Relaxed point defects in Ga3LiMg3Te8 (P-4)

Each is one defect in a periodic cell, named by the atoms that it adds and removes. Nearby atoms may have rearranged, and its site needn't be the most stable one. Unless it was free, the lattice is the bulk crystal's, which may come from another functional.

One Te vacancy (Ga12Li4Mg12Te31, charge +2), relaxed in r2SCAN:
59
Lattice="-12.5684 0 0 0 -12.5684 0 -6.2842 -6.2842 12.2252" pbc="T T T"
Te -4.769 -10.828 1.281
Te -7.818 -7.981 1.312
Te -1.545 -7.976 1.291
Te -11.021 -4.564 1.266
Te -4.711 -4.566 1.263
Te -7.764 -1.762 1.264
Te -1.61 -1.735 1.368
Mg -9.352 -6.194 2.829
Mg -3.179 -12.475 2.868
Ga -6.258 -9.383 2.901
Mg -3.184 -6.24 2.878
Ga -12.543 -3.192 2.887
Ga -6.21 -3.167 2.898
Mg -8.967 -12.938 3.249
Ga -12.902 -8.89 3.339
Te -11.113 -14.161 4.44
Te -4.762 -14.167 4.445
Te -13.997 -10.905 4.487
Te -7.735 -10.877 4.515
Te -4.761 -7.905 4.473
Te -10.964 -7.791 4.536
Te -14.046 -4.671 4.453
Te -7.748 -4.617 4.474
Mg -9.457 -15.704 6.107
Li -6.258 -12.578 6.109
Li -6.292 -6.303 6.079
Mg -15.696 -3.134 6.093
Li -12.54 -12.572 6.167
Mg -9.431 -9.46 6.195
Mg -15.735 -9.432 6.166
Li -12.585 -6.24 6.157
Te -7.918 -14.048 7.715
Te -4.678 -4.797 7.695
Te -14.181 -14.073 7.751
Te -10.973 -11.08 7.778
Te -4.646 -11.134 7.755
Te -14.19 -7.77 7.759
Te -7.908 -7.756 7.754
Te -11.002 -4.741 7.753
Ga -9.507 -6.277 9.24
Mg -6.266 -15.697 9.267
Ga -15.7 -12.619 9.322
Ga -9.431 -12.579 9.291
Mg -6.289 -9.498 9.278
Ga -15.711 -6.232 9.256
Mg -12.613 -15.705 9.4
Mg -12.586 -9.428 9.357
Te -8.004 -17.311 10.868
Te -17.16 -14.163 10.932
Te -10.834 -14.116 10.911
Te -14.273 -11.071 10.904
Te -8.001 -11.032 10.89
Te -17.098 -7.871 10.884
Te -10.868 -7.801 10.895
Te -14.368 -17.302 10.965
Ga -6.644 -6.732 11.756
Ga -12.579 -18.825 12.192
Ga -12.546 -12.579 12.221
Ga -6.262 -12.543 12.17

One Te vacancy (Ga12Li4Mg12Te31, charge -2), relaxed in r2SCAN:
59
Lattice="-12.5684 0 0 0 -12.5684 0 -6.2842 -6.2842 12.2252" pbc="T T T"
Ga -6.312 -6.242 0.003
Ga -6.354 -0.031 0.026
Ga -12.593 -6.316 0.062
Ga -12.039 -12.618 0.404
Te -4.794 -10.883 1.306
Te -7.875 -7.932 1.32
Te -11.06 -4.563 1.348
Te -1.523 -1.746 1.267
Te -1.325 -8.078 1.447
Te -4.787 -4.573 1.377
Te -7.94 -1.605 1.387
Mg -10.138 -12.126 2.478
Ga -11.915 -9.717 2.825
Mg -3.041 -12.561 2.851
Ga -6.367 -9.456 2.884
Mg -3.087 -6.395 2.854
Ga -12.665 -3.147 2.931
Ga -6.342 -3.047 2.926
Mg -9.438 -6.225 2.968
Te -8.04 -10.965 4.26
Te -11.115 -14.119 4.374
Te -14.003 -10.927 4.396
Te -4.785 -14.122 4.455
Te -4.839 -7.964 4.452
Te -14.103 -4.698 4.518
Te -7.777 -4.587 4.527
Te -11.025 -7.736 4.613
Li -6.447 -12.534 5.969
Mg -3.109 -9.508 6.021
Mg -3.184 -15.7 6.101
Mg -9.507 -15.634 6.093
Li -12.632 -12.568 6.072
Mg -9.405 -9.337 6.093
Li -6.287 -6.299 6.104
Li -12.509 -6.182 6.201
Te -4.692 -11.145 7.65
Te -14.187 -7.776 7.643
Te -10.943 -11.062 7.712
Te -4.689 -4.791 7.746
Te -14.175 -14.101 7.768
Te -7.919 -14.063 7.757
Te -7.866 -7.778 7.799
Te -10.881 -4.745 7.887
Ga -15.735 -12.587 9.269
Ga -9.44 -12.549 9.302
Mg -6.254 -9.493 9.302
Mg -12.575 -9.394 9.273
Ga -15.749 -6.381 9.256
Mg -6.335 -15.759 9.386
Mg -12.591 -15.726 9.436
Ga -9.294 -6.248 9.444
Te -17.047 -8.009 10.789
Te -14.369 -17.368 10.912
Te -17.171 -14.106 10.894
Te -10.864 -14.07 10.948
Te -14.286 -11.017 10.857
Te -7.985 -11.046 10.909
Te -10.898 -7.809 10.908
Te -7.743 -17.456 11.087

One Te vacancy (Ga12Li4Mg12Te31, charge +1, atomic moments summing to 0.5 μB), relaxed in r2SCAN:
59
Lattice="-12.5684 0 0 0 -12.5684 0 -6.2842 -6.2842 12.2252" pbc="T T T"
Te -11.011 -4.551 1.244
Te -4.77 -10.84 1.285
Te -7.82 -7.977 1.304
Te -1.5 -8.005 1.265
Te -4.707 -4.583 1.27
Te -7.772 -1.76 1.274
Te -1.609 -1.739 1.369
Mg -3.126 -6.317 2.813
Mg -9.375 -6.205 2.836
Mg -3.155 -12.461 2.899
Ga -6.265 -9.386 2.901
Ga -12.535 -3.202 2.882
Ga -6.205 -3.173 2.894
Mg -8.959 -12.937 3.283
Ga -13.323 -8.456 3.776
Te -4.754 -14.183 4.439
Te -14.03 -4.698 4.436
Te -11.106 -14.179 4.453
Te -13.973 -10.974 4.455
Te -7.715 -10.881 4.541
Te -4.746 -7.926 4.458
Te -10.888 -7.794 4.512
Te -7.74 -4.625 4.46
Li -6.235 -12.598 6.122
Mg -15.674 -9.513 6.083
Li -12.505 -6.285 6.113
Li -6.277 -6.315 6.061
Mg -15.682 -3.162 6.07
Mg -9.456 -3.163 6.108
Li -12.565 -12.566 6.158
Mg -9.433 -9.41 6.176
Te -14.189 -14.089 7.74
Te -7.919 -14.06 7.714
Te -4.641 -11.119 7.749
Te -14.193 -7.778 7.716
Te -4.679 -4.797 7.694
Te -10.961 -11.072 7.754
Te -7.89 -7.74 7.771
Te -11.013 -4.736 7.774
Ga -15.703 -6.255 9.233
Ga -9.501 -6.269 9.249
Mg -6.262 -15.694 9.279
Ga -15.71 -12.625 9.305
Ga -9.432 -12.568 9.282
Mg -6.284 -9.495 9.273
Mg -12.587 -9.424 9.321
Mg -12.627 -15.694 9.406
Te -8.001 -17.309 10.886
Te -17.166 -14.138 10.925
Te -10.839 -14.11 10.894
Te -14.262 -11.075 10.876
Te -7.996 -11.025 10.87
Te -17.101 -7.867 10.878
Te -10.878 -7.803 10.889
Te -14.373 -17.318 10.955
Ga -6.648 -6.74 11.761
Ga -12.582 -18.827 12.198
Ga -12.543 -12.581 12.215
Ga -6.295 -12.551 12.202

One Te vacancy (Ga12Li4Mg12Te31, charge -1, atomic moments summing to 0.6 μB), relaxed in r2SCAN:
59
Lattice="-12.5684 0 0 0 -12.5684 0 -6.2842 -6.2842 12.2252" pbc="T T T"
Ga -12.563 -6.32 0.036
Ga -6.295 -6.24 0.006
Ga -6.339 -0.026 0.015
Ga -12.192 -12.459 0.371
Te -4.788 -10.885 1.311
Te -7.857 -7.941 1.31
Te -11.042 -4.583 1.343
Te -1.488 -1.677 1.288
Te -1.391 -8.075 1.374
Te -4.783 -4.551 1.377
Te -7.927 -1.635 1.355
Mg -9.985 -12.27 2.501
Ga -12.191 -9.726 2.777
Mg -3.115 -12.583 2.878
Ga -6.361 -9.458 2.878
Mg -3.114 -6.375 2.855
Ga -12.634 -3.157 2.919
Ga -6.36 -3.072 2.945
Mg -9.438 -6.265 2.953
Te -8.019 -10.99 4.255
Te -11.098 -14.138 4.373
Te -14.024 -10.971 4.423
Te -4.834 -7.968 4.449
Te -4.813 -14.149 4.486
Te -11.052 -7.896 4.504
Te -14.085 -4.704 4.492
Te -7.796 -4.625 4.53
Li -6.414 -12.503 6.009
Mg -9.477 -15.638 6.104
Li -12.587 -12.587 6.093
Mg -15.673 -9.461 6.052
Mg -9.398 -9.394 6.1
Li -12.506 -6.254 6.137
Li -6.279 -6.308 6.104
Mg -3.165 -3.146 6.099
Te -10.939 -11.069 7.735
Te -4.67 -11.083 7.704
Te -14.181 -7.764 7.691
Te -4.683 -4.795 7.739
Te -14.171 -14.095 7.757
Te -7.909 -14.042 7.756
Te -7.867 -7.789 7.791
Te -10.893 -4.775 7.834
Ga -15.715 -12.582 9.273
Ga -9.424 -12.545 9.316
Mg -12.564 -9.402 9.3
Ga -15.726 -6.318 9.281
Mg -12.566 -15.719 9.406
Mg -6.312 -15.733 9.357
Mg -6.243 -9.435 9.374
Ga -9.316 -6.26 9.408
Te -14.337 -17.328 10.926
Te -17.147 -14.118 10.894
Te -10.853 -14.069 10.945
Te -14.281 -11.019 10.869
Te -7.973 -11.04 10.933
Te -17.074 -7.86 10.889
Te -10.877 -7.811 10.916
Te -7.817 -17.372 11.051

One Li vacancy (Ga12Li3Mg12Te32, charge -1), relaxed in r2SCAN:
59
Lattice="-12.5684 0 0 0 -12.5684 0 -6.2842 -6.2842 12.2252" pbc="T T T"
Ga -12.572 -12.57 0.013
Ga -0.003 -6.288 0
Te -11.038 -10.868 1.331
Te -4.741 -10.882 1.341
Te -7.821 -7.986 1.331
Te -1.54 -7.986 1.335
Te -11.032 -4.58 1.323
Te -4.752 -4.583 1.326
Te -7.832 -1.684 1.348
Te -1.537 -1.702 1.333
Ga -6.287 -9.437 2.929
Mg -9.427 -6.279 2.9
Mg -3.137 -6.279 2.904
Ga -6.282 -3.134 2.929
Mg -9.484 -12.597 2.954
Mg -3.074 -12.531 2.952
Ga -12.607 -9.46 2.958
Ga -12.529 -3.111 2.953
Te -4.771 -14.193 4.475
Te -7.783 -10.948 4.49
Te -11.067 -7.915 4.47
Te -4.774 -7.931 4.485
Te -14.056 -4.658 4.478
Te -7.788 -4.641 4.494
Te -11.187 -14.121 4.554
Te -13.94 -11.021 4.568
Mg -15.651 -15.665 6.142
Mg -9.476 -15.655 6.074
Li -6.277 -12.582 6.116
Mg -15.664 -9.488 6.077
Mg -9.474 -9.468 6.147
Li -12.565 -6.298 6.107
Li -6.277 -6.289 6.11
Te -7.918 -14.058 7.745
Te -14.125 -13.939 7.66
Te -11.023 -11.184 7.655
Te -4.667 -11.071 7.748
Te -14.193 -7.791 7.739
Te -7.925 -7.778 7.739
Te -10.959 -4.773 7.733
Te -4.647 -4.774 7.732
Mg -6.289 -15.704 9.318
Mg -12.605 -15.642 9.268
Ga -15.689 -12.606 9.262
Ga -9.464 -12.522 9.258
Mg -12.534 -9.486 9.27
Mg -6.286 -9.425 9.325
Ga -15.705 -6.284 9.287
Ga -9.445 -6.272 9.288
Te -14.256 -17.308 10.874
Te -7.987 -17.321 10.891
Te -17.15 -14.108 10.897
Te -10.864 -14.094 10.888
Te -14.27 -11.042 10.885
Te -7.991 -11.034 10.891
Te -17.149 -7.812 10.897
Te -10.877 -7.828 10.882
Ga -12.571 -12.571 12.215
Ga -12.571 -6.286 12.223

One Mg vacancy (Ga12Li4Mg11Te32, charge -2), relaxed in r2SCAN:
59
Lattice="-12.5684 0 0 0 -12.5684 0 -6.2842 -6.2842 12.2252" pbc="T T T"
Te -11.049 -10.887 1.348
Te -4.759 -10.858 1.327
Te -7.812 -7.984 1.332
Te -1.53 -7.967 1.349
Te -11.026 -4.577 1.304
Te -4.769 -4.605 1.301
Te -7.809 -1.675 1.304
Te -1.552 -1.706 1.308
Mg -9.402 -12.572 2.905
Mg -3.138 -12.55 2.879
Ga -6.285 -9.425 2.934
Mg -9.429 -6.294 2.882
Mg -3.167 -6.276 2.903
Ga -12.572 -3.144 2.911
Ga -6.287 -3.141 2.881
Ga -12.572 -9.426 2.951
Te -11.082 -14.185 4.478
Te -4.778 -14.203 4.454
Te -14.072 -10.942 4.503
Te -7.783 -10.938 4.508
Te -11.058 -7.917 4.495
Te -4.776 -7.922 4.503
Te -14.047 -4.681 4.486
Te -7.777 -4.658 4.464
Li -6.268 -12.582 6.109
Li -6.289 -6.293 6.115
Mg -15.703 -3.151 6.112
Mg -9.428 -3.144 6.114
Li -12.506 -12.519 6.183
Mg -9.481 -9.496 6.206
Mg -15.653 -9.363 6.21
Li -12.621 -6.358 6.188
Te -14.201 -14.061 7.737
Te -7.906 -14.06 7.732
Te -4.66 -11.09 7.747
Te -7.918 -7.762 7.75
Te -10.946 -4.787 7.738
Te -4.67 -4.787 7.733
Te -11.048 -10.971 7.87
Te -14.1 -7.876 7.881
Ga -9.509 -12.524 9.208
Ga -15.642 -6.321 9.215
Mg -12.569 -15.707 9.323
Mg -6.284 -15.706 9.316
Mg -6.285 -9.424 9.315
Ga -15.673 -12.535 9.354
Ga -9.474 -6.312 9.354
Te -14.208 -10.991 10.798
Te -10.93 -7.857 10.81
Te -14.278 -17.316 10.883
Te -7.98 -17.303 10.891
Te -17.153 -14.119 10.9
Te -10.86 -14.099 10.886
Te -7.987 -11.057 10.861
Te -17.15 -7.799 10.871
Ga -12.635 -12.542 12.133
Ga -12.51 -6.306 12.137
Ga -6.287 -12.567 12.198
Ga -6.289 -6.29 12.199

One Mg vacancy (Ga12Li4Mg11Te32, charge -1, atomic moments summing to 0.6 μB), relaxed in r2SCAN:
59
Lattice="-12.5684 0 0 0 -12.5684 0 -6.2842 -6.2842 12.2252" pbc="T T T"
Te -11.046 -10.871 1.332
Te -4.769 -10.873 1.332
Te -7.824 -7.982 1.333
Te -1.527 -7.978 1.335
Te -11.002 -4.592 1.298
Te -4.765 -4.587 1.296
Te -7.815 -1.69 1.295
Te -1.56 -1.688 1.301
Mg -9.407 -12.564 2.886
Mg -3.139 -12.547 2.899
Ga -12.571 -9.429 2.945
Ga -6.286 -9.423 2.945
Mg -9.43 -6.299 2.912
Mg -3.156 -6.275 2.888
Ga -12.563 -3.124 2.891
Ga -6.291 -3.139 2.889
Te -11.078 -14.177 4.47
Te -4.783 -14.204 4.457
Te -14.064 -10.938 4.507
Te -7.805 -10.931 4.511
Te -11.071 -7.922 4.503
Te -4.76 -7.921 4.5
Te -14.025 -4.678 4.464
Te -7.774 -4.658 4.47
Li -6.278 -12.581 6.099
Li -6.284 -6.296 6.107
Mg -15.694 -3.153 6.093
Mg -9.434 -3.146 6.108
Li -12.507 -12.507 6.184
Mg -9.505 -9.483 6.224
Mg -15.639 -9.365 6.214
Li -12.633 -6.377 6.199
Te -14.191 -14.056 7.729
Te -7.92 -14.05 7.733
Te -4.675 -11.08 7.735
Te -7.918 -7.763 7.745
Te -10.958 -4.794 7.73
Te -4.655 -4.794 7.721
Te -11.067 -10.98 7.939
Te -14.091 -7.899 7.947
Ga -15.652 -6.312 9.236
Mg -12.573 -15.714 9.323
Mg -6.277 -15.707 9.298
Ga -15.713 -12.56 9.303
Ga -9.49 -12.541 9.254
Mg -6.29 -9.419 9.321
Ga -9.453 -6.288 9.327
Te -14.155 -11.012 10.727
Te -10.935 -7.854 10.782
Te -14.283 -17.308 10.893
Te -7.987 -17.288 10.885
Te -17.141 -14.118 10.898
Te -10.863 -14.117 10.901
Te -7.978 -11.055 10.88
Te -17.163 -7.788 10.878
Ga -12.535 -6.299 12.144
Ga -12.599 -12.566 12.169
Ga -6.281 -12.576 12.202
Ga -6.296 -6.271 12.197

One Ga vacancy (Ga11Li4Mg12Te32, charge -3), relaxed in r2SCAN:
59
Lattice="-12.5684 0 0 0 -12.5684 0 -6.2842 -6.2842 12.2252" pbc="T T T"
Ga -12.568 -6.287 0.017
Te -11.075 -10.814 1.256
Te -7.832 -8.001 1.31
Te -4.744 -4.562 1.305
Te -7.83 -1.663 1.344
Te -1.519 -1.746 1.252
Te -4.743 -10.899 1.35
Te -1.503 -7.957 1.395
Te -11.068 -4.605 1.383
Mg -3.005 -12.671 2.811
Mg -9.563 -12.458 2.798
Ga -6.312 -9.472 2.918
Ga -12.407 -9.446 2.895
Mg -9.43 -6.299 2.905
Mg -3.136 -6.255 2.908
Ga -12.734 -3.112 2.88
Ga -6.264 -3.093 2.914
Te -11.093 -14.2 4.422
Te -14.031 -10.944 4.441
Te -4.76 -14.167 4.492
Te -7.808 -10.978 4.494
Te -4.807 -7.922 4.458
Te -7.748 -4.654 4.463
Te -11.039 -7.869 4.56
Te -14.083 -4.692 4.558
Mg -9.443 -15.679 6.056
Li -12.555 -12.578 6.077
Li -6.283 -12.575 6.109
Mg -3.123 -9.466 6.063
Li -12.562 -6.287 6.114
Li -6.271 -6.292 6.142
Mg -3.166 -15.724 6.158
Mg -9.389 -9.409 6.159
Te -7.878 -14.095 7.725
Te -4.704 -11.039 7.726
Te -14.163 -7.802 7.663
Te -10.978 -4.757 7.666
Te -14.197 -14.028 7.764
Te -10.941 -11.094 7.762
Te -7.912 -7.745 7.783
Te -4.652 -4.809 7.784
Mg -12.542 -15.71 9.316
Ga -9.381 -12.595 9.295
Ga -15.765 -12.535 9.297
Mg -12.592 -9.413 9.316
Ga -15.739 -6.439 9.332
Ga -9.397 -6.116 9.33
Mg -6.38 -15.843 9.412
Mg -6.186 -9.285 9.418
Te -14.243 -17.346 10.829
Te -10.882 -7.782 10.833
Te -17.175 -14.11 10.874
Te -10.834 -14.117 10.918
Te -14.291 -11.021 10.911
Te -7.954 -11.032 10.866
Te -8.011 -17.355 10.961
Te -17.109 -7.784 10.965
Ga -12.568 -12.572 12.217
Ga -12.567 -6.283 12.202

One Ga vacancy (Ga11Li4Mg12Te32, charge -2, atomic moments summing to 0.6 μB), relaxed in r2SCAN:
59
Lattice="-12.5684 0 0 0 -12.5684 0 -6.2842 -6.2842 12.2252" pbc="T T T"
Ga -12.568 -6.282 0.027
Te -11.408 -11.227 1.279
Te -4.75 -10.864 1.333
Te -7.83 -7.978 1.322
Te -4.748 -4.59 1.319
Te -7.816 -1.691 1.33
Te -1.19 -1.338 1.267
Te -1.512 -7.986 1.372
Te -11.059 -4.563 1.358
Mg -9.52 -12.552 2.833
Mg -3.045 -12.571 2.846
Ga -12.507 -9.521 2.904
Ga -6.304 -9.448 2.919
Mg -9.412 -6.252 2.894
Mg -3.149 -6.297 2.901
Ga -6.267 -3.116 2.914
Ga -12.642 -3.037 2.889
Te -4.738 -14.172 4.446
Te -7.818 -10.982 4.45
Te -11.016 -7.951 4.441
Te -11.054 -14.208 4.513
Te -14.079 -10.926 4.538
Te -4.812 -7.923 4.489
Te -14.094 -4.623 4.451
Te -7.745 -4.643 4.495
Li -12.548 -6.293 5.967
Mg -15.725 -15.713 6.142
Mg -9.415 -15.704 6.142
Li -12.557 -12.573 6.119
Li -6.286 -12.592 6.072
Mg -9.392 -9.43 6.143
Mg -3.165 -9.433 6.159
Li -6.274 -6.288 6.155
Te -14.123 -7.744 7.636
Te -11.015 -4.807 7.645
Te -7.875 -14.056 7.759
Te -14.195 -14.045 7.775
Te -10.948 -11.072 7.778
Te -4.725 -11.092 7.752
Te -7.917 -7.763 7.77
Te -4.649 -4.789 7.774
Mg -12.533 -15.728 9.319
Ga -15.763 -12.573 9.316
Ga -9.388 -12.55 9.32
Mg -12.608 -9.39 9.321
Ga -15.698 -6.388 9.296
Ga -9.437 -6.168 9.302
Mg -6.379 -15.832 9.408
Mg -6.185 -9.296 9.404
Te -14.26 -17.323 10.867
Te -8.095 -17.316 10.898
Te -17.185 -14.138 10.922
Te -10.823 -14.112 10.912
Te -14.306 -11.027 10.907
Te -7.947 -10.996 10.914
Te -16.992 -7.854 10.891
Te -10.873 -7.805 10.874
Ga -12.57 -12.574 12.178
Ga -12.566 -6.278 12.203

One interstitial Te atom (Ga12Li4Mg12Te33, charge -2), loosely relaxed in r2SCAN:
61
Lattice="-12.5684 0 0 0 -12.5684 0 -6.2842 -6.2842 12.2252" pbc="T T T"
Ga -6.28 -6.301 0.017
Ga -12.565 -6.253 0.069
Te -11.116 -10.891 1.343
Te -11 -4.512 1.332
Te -7.769 -7.989 1.416
Te -1.568 -7.97 1.368
Te -4.814 -4.589 1.401
Te -8.112 -2.118 1.377
Te -1.608 -1.676 1.391
Te -6.102 -12.521 1.481
Te -4.237 -10.164 1.683
Mg -9.206 -12.519 2.776
Mg -3.454 -12.611 2.904
Mg -9.527 -6.349 2.886
Mg -3.119 -6.227 2.95
Ga -12.515 -3.022 2.948
Ga -12.702 -9.565 2.987
Ga -6.485 -3.316 3.038
Ga -6.129 -9.167 3.153
Te -11.017 -14.054 4.469
Te -7.708 -10.851 4.529
Te -11.171 -7.984 4.465
Te -13.981 -4.614 4.477
Te -4.916 -14.364 4.591
Te -14.149 -11.08 4.587
Te -7.953 -4.819 4.606
Te -4.712 -7.644 4.756
Mg -9.499 -15.669 6.129
Li -6.316 -12.599 6.146
Mg -9.452 -9.431 6.101
Li -12.597 -6.333 6.114
Mg -15.697 -3.199 6.15
Li -12.597 -12.645 6.156
Mg -15.711 -9.437 6.174
Li -6.341 -6.16 6.204
Te -7.776 -7.857 7.627
Te -10.997 -11.094 7.681
Te -10.959 -4.844 7.683
Te -4.795 -4.693 7.741
Te -14.146 -14.168 7.785
Te -7.955 -14.046 7.792
Te -4.657 -11.146 7.779
Te -14.273 -7.724 7.782
Ga -9.376 -6.439 9.126
Ga -15.683 -12.663 9.303
Ga -9.503 -12.536 9.309
Mg -6.327 -9.519 9.342
Mg -12.584 -9.395 9.266
Ga -15.878 -6.216 9.293
Mg -6.329 -15.664 9.416
Mg -12.632 -15.947 9.47
Te -10.724 -7.975 10.689
Te -8.047 -17.395 10.83
Te -14.247 -11.081 10.847
Te -14.628 -17.288 10.887
Te -10.906 -14.109 10.868
Te -8.036 -11.048 10.943
Te -17.256 -7.854 10.874
Te -17.147 -14.099 10.977
Ga -11.706 -17.928 11.258
Ga -6.362 -6.316 12.219

One interstitial Te atom (Ga12Li4Mg12Te33, charge -1, atomic moments summing to 0.6 μB), loosely relaxed in r2SCAN:
61
Lattice="-12.5684 0 0 0 -12.5684 0 -6.2842 -6.2842 12.2252" pbc="T T T"
Ga -6.298 -6.277 0.012
Ga -0.037 -0.019 0.019
Ga -12.578 -6.255 0.068
Te -1.572 -7.989 1.325
Te -11.068 -10.903 1.364
Te -7.797 -7.976 1.38
Te -4.828 -4.563 1.387
Te -11.015 -4.533 1.354
Te -1.584 -1.687 1.372
Te -4.32 -10.296 1.492
Te -8.238 -2.24 1.517
Te -6.279 -12.671 1.584
Mg -9.3 -12.576 2.9
Mg -3.441 -12.647 2.869
Ga -12.681 -9.53 2.949
Mg -9.505 -6.344 2.917
Mg -3.127 -6.235 2.896
Ga -6.159 -9.237 3.047
Ga -12.536 -3.047 2.966
Ga -6.484 -3.384 3.107
Te -11.088 -14.094 4.548
Te -14.174 -11.05 4.497
Te -7.723 -10.845 4.525
Te -11.175 -7.972 4.466
Te -14.004 -4.647 4.469
Te -4.909 -14.373 4.603
Te -4.72 -7.719 4.64
Te -7.927 -4.882 4.693
Mg -9.488 -15.687 6.148
Li -6.307 -12.576 6.131
Li -12.621 -12.533 6.137
Mg -15.711 -9.43 6.134
Mg -9.432 -9.387 6.104
Li -12.572 -6.302 6.12
Mg -15.678 -3.202 6.143
Li -6.243 -6.23 6.223
Te -14.183 -14.063 7.722
Te -10.96 -11.062 7.694
Te -7.766 -7.836 7.673
Te -10.955 -4.818 7.75
Te -7.935 -14.038 7.773
Te -4.672 -11.097 7.762
Te -14.234 -7.738 7.756
Te -4.726 -4.715 7.773
Ga -9.322 -6.372 9.156
Mg -12.611 -15.754 9.345
Ga -15.712 -12.607 9.29
Ga -9.462 -12.526 9.297
Mg -12.57 -9.404 9.27
Ga -15.789 -6.243 9.285
Mg -6.305 -15.649 9.391
Mg -6.286 -9.481 9.376
Te -10.733 -7.896 10.711
Te -7.994 -17.368 10.848
Te -14.474 -17.201 10.823
Te -14.254 -11.05 10.841
Te -10.897 -14.077 10.868
Te -8.029 -11.025 10.943
Te -17.174 -7.822 10.907
Te -17.147 -14.076 10.957
Ga -11.963 -18.146 11.42

One interstitial Li atom (Ga12Li5Mg12Te32, charge +1), relaxed in r2SCAN:
61
Lattice="-12.5684 0 0 0 -12.5684 0 -6.2842 -6.2842 12.2252" pbc="T T T"
Li -9.405 -9.444 0.043
Ga -12.593 -6.267 0.052
Ga -6.221 -0.064 0.056
Te -4.726 -10.873 1.332
Te -1.522 -8.023 1.332
Te -11.015 -4.589 1.33
Te -4.712 -4.581 1.326
Te -7.797 -1.734 1.345
Te -1.543 -1.739 1.329
Te -11.091 -11.003 1.472
Te -7.724 -7.89 1.482
Mg -3.11 -12.582 2.908
Mg -3.121 -6.299 2.897
Ga -12.561 -3.157 2.931
Ga -6.247 -3.166 2.942
Mg -9.358 -12.65 2.986
Ga -6.219 -9.486 2.997
Ga -12.585 -9.408 2.993
Mg -9.447 -6.23 2.987
Te -11.073 -14.235 4.51
Te -4.757 -14.208 4.482
Te -14.043 -10.97 4.516
Te -7.737 -10.977 4.53
Te -11.05 -7.931 4.517
Te -4.745 -7.925 4.503
Te -14.028 -4.697 4.483
Te -7.725 -4.664 4.522
Li -12.536 -12.593 6.129
Li -6.229 -12.613 6.14
Mg -15.685 -9.448 6.142
Li -12.556 -6.315 6.133
Li -6.263 -6.337 6.125
Mg -15.681 -3.174 6.1
Mg -9.406 -3.166 6.128
Mg -9.401 -9.457 6.156
Te -14.175 -14.075 7.744
Te -7.914 -14.052 7.741
Te -10.92 -4.829 7.739
Te -4.65 -4.816 7.738
Te -10.951 -11.09 7.775
Te -4.658 -11.078 7.763
Te -14.168 -7.802 7.766
Te -7.882 -7.794 7.776
Mg -6.331 -15.764 9.27
Mg -12.489 -15.687 9.282
Ga -9.414 -12.569 9.315
Ga -15.665 -12.55 9.27
Ga -15.73 -6.331 9.274
Ga -9.414 -6.308 9.313
Mg -12.55 -9.438 9.371
Mg -6.269 -9.442 9.368
Te -14.137 -17.407 10.803
Te -17.246 -14.053 10.799
Te -7.98 -17.332 10.916
Te -10.829 -14.125 10.925
Te -14.269 -11.056 10.929
Te -7.993 -11.034 10.929
Te -10.811 -7.857 10.933
Te -17.113 -7.835 10.934
Ga -12.513 -12.555 12.21
Ga -6.309 -6.342 12.207

One interstitial Mg atom (Ga12Li4Mg13Te32, charge +2), relaxed in r2SCAN:
61
Lattice="-12.5684 0 0 0 -12.5684 0 -6.2842 -6.2842 12.2252" pbc="T T T"
Mg -9.422 -9.44 0.031
Ga -0.054 -6.242 0.107
Ga -6.22 -0.077 0.116
Te -4.737 -10.858 1.344
Te -1.534 -8.028 1.342
Te -11.024 -4.565 1.338
Te -4.742 -4.589 1.34
Te -1.533 -1.718 1.345
Te -7.819 -1.747 1.353
Te -11.117 -11.031 1.548
Te -7.717 -7.852 1.543
Mg -3.109 -12.567 2.917
Mg -3.146 -6.306 2.906
Mg -9.34 -12.693 3.047
Ga -6.226 -9.534 3.048
Ga -12.604 -9.345 3.049
Mg -9.484 -6.18 3.032
Ga -12.579 -3.157 2.956
Ga -6.255 -3.157 2.963
Te -11.094 -14.241 4.536
Te -4.765 -14.188 4.481
Te -14.038 -10.958 4.524
Te -4.779 -7.923 4.507
Te -14.051 -4.706 4.484
Te -7.724 -4.657 4.544
Te -7.763 -10.982 4.576
Te -11.049 -7.9 4.563
Li -12.529 -12.571 6.146
Mg -15.698 -9.438 6.139
Li -6.289 -6.347 6.148
Mg -15.696 -3.164 6.087
Mg -9.416 -3.167 6.149
Li -6.233 -12.62 6.159
Mg -9.414 -9.442 6.204
Li -12.576 -6.284 6.153
Te -14.175 -14.076 7.731
Te -4.677 -4.795 7.726
Te -7.939 -14.032 7.756
Te -10.969 -11.077 7.806
Te -4.661 -11.077 7.771
Te -14.189 -7.783 7.773
Te -7.885 -7.791 7.815
Te -10.917 -4.837 7.766
Ga -15.624 -12.52 9.241
Ga -15.796 -6.342 9.245
Mg -6.395 -15.789 9.25
Mg -12.454 -15.646 9.262
Ga -9.428 -12.552 9.339
Ga -9.423 -6.312 9.348
Mg -12.574 -9.418 9.382
Mg -6.267 -9.445 9.385
Te -17.296 -14.017 10.745
Te -14.111 -17.429 10.753
Te -14.296 -11.033 10.948
Te -7.993 -11.025 10.947
Te -8.005 -17.318 10.952
Te -10.821 -14.129 10.953
Te -10.841 -7.854 10.958
Te -17.101 -7.847 10.955
Ga -12.512 -12.531 12.174
Ga -6.322 -6.355 12.177
